Relaxed crystal structures

Ag2SnSe3 (Imm2), relaxed in r2SCAN+rVV10:
{"group": "Imm2", "cell": {"a": 12.632, "b": 4.216, "c": 6.158}, "sites": [["Sn", "2a", 0, 0, 0], ["Ag", "4c", 0.3358, 0, 0.0339], ["Se", "2b", 0, 0.5, 0.263], ["Se", "4c", 0.1679, 0, 0.7824]]}

Ag2SnSe3 (Cmc21), relaxed in r2SCAN+rVV10:
{"group": "Cmc2_1", "cell": {"a": 12.678, "b": 7.401, "c": 6.999}, "sites": [["Ag", "8b", 0.1616, 0.3453, 0], ["Sn", "4a", 0, 0.1697, 0.4715], ["Se", "8b", 0.1674, 0.3226, 0.3723], ["Se", "4a", 0, 0.1634, 0.849]]}

Ag2TiSe3 (Cmc21), relaxed in r2SCAN+rVV10:
{"group": "Cmc2_1", "cell": {"a": 11.616, "b": 7.118, "c": 7.058}, "sites": [["Ag", "8b", 0.1358, 0.2993, 0], ["Ti", "4a", 0, 0.1744, 0.4066], ["Se", "8b", 0.1671, 0.3536, 0.3541], ["Se", "4a", 0, 0.1343, 0.753]]}
